Relaxed point defects in Sr2CoRuO6 (P4/mbm)

Each is one defect in a periodic cell, named by the atoms that it adds and removes. Nearby atoms may have rearranged, and its site needn't be the most stable one. Unless it was free, the lattice is the bulk crystal's, which may come from another functional.

One O vacancy (Co8O47Ru8Sr16, net moment 47.7 μB), relaxed in r2SCAN:
79
Lattice="-10.7437 0 0 5.3719 5.3719 8.1669 0 21.4874 16.3337" pbc="T T T"
O -8.08 2.724 2.105
O -2.68 2.688 2.141
Ru -8.062 2.689 4.073
Ru -2.694 2.692 4.082
O -4.381 3.677 4.083
O 0.993 3.679 4.073
O -7.058 4.371 4.095
O -1.689 4.375 4.063
Ru -5.366 5.364 4.085
O -5.37 5.378 6.026
O 0.004 5.355 5.999
Sr -5.415 8.014 6.207
Sr -2.669 5.35 6.29
Sr 2.689 5.375 6.29
Sr 0.024 8.039 6.293
Co -5.384 5.39 8.167
O -1.292 6.623 8.167
O 1.329 6.708 8.167
O 4.013 6.699 8.167
O -4.07 6.904 8.167
Co -8.04 8.046 8.167
Co -2.599 7.974 8.167
O -9.38 9.415 8.167
O -6.526 9.359 8.167
O -1.489 9.415 8.167
Sr 0.024 8.039 10.041
Sr -8.08 10.761 10.044
Sr -5.415 8.014 10.127
Sr -2.626 10.804 10.127
O -5.334 10.722 10.272
O 0.006 10.73 10.309
O -8.075 13.434 10.335
O -2.699 13.436 10.309
Ru -5.368 10.739 12.24
O -1.01 12.42 12.22
O -7.058 15.115 12.239
Ru -5.366 16.107 12.249
O -3.687 11.743 12.262
O 1.689 11.74 12.27
O -6.373 12.429 12.25
Ru -2.694 13.436 12.251
Ru 2.681 13.433 12.261
O -4.381 14.421 12.25
O 0.993 14.422 12.261
O -1.689 15.119 12.27
Ru 0.004 16.111 12.261
O -2.68 13.432 14.193
O 2.664 13.468 14.228
O -5.366 16.102 14.191
O 0.038 16.093 14.228
Sr -7.998 16.175 14.373
Sr -2.708 16.133 14.457
Sr -5.373 18.8 14.456
Sr -0.019 18.825 14.46
Co -5.383 16.128 16.334
Co -0.084 16.202 16.334
O 1.358 17.312 16.334
O 4.015 17.445 16.334
O -4.053 17.5 16.334
O -1.435 17.509 16.334
Co -8.045 18.79 16.334
Co -2.727 18.84 16.334
O -6.673 20.12 16.334
O -1.35 20.131 16.334
O -9.386 20.165 16.334
O -4.01 20.163 16.334
Co -5.334 21.446 16.334
Sr -5.373 18.8 18.212
Sr -0.019 18.825 18.207
Sr -8.041 21.465 18.21
Sr -2.683 21.49 18.21
O -5.368 21.47 18.502
O 0.002 21.494 18.475
O -3.687 22.487 20.405
O 1.689 22.484 20.397
O -6.373 23.172 20.417
O -1.01 23.163 20.447
O 2.669 24.178 22.332
O -2.699 24.179 22.358
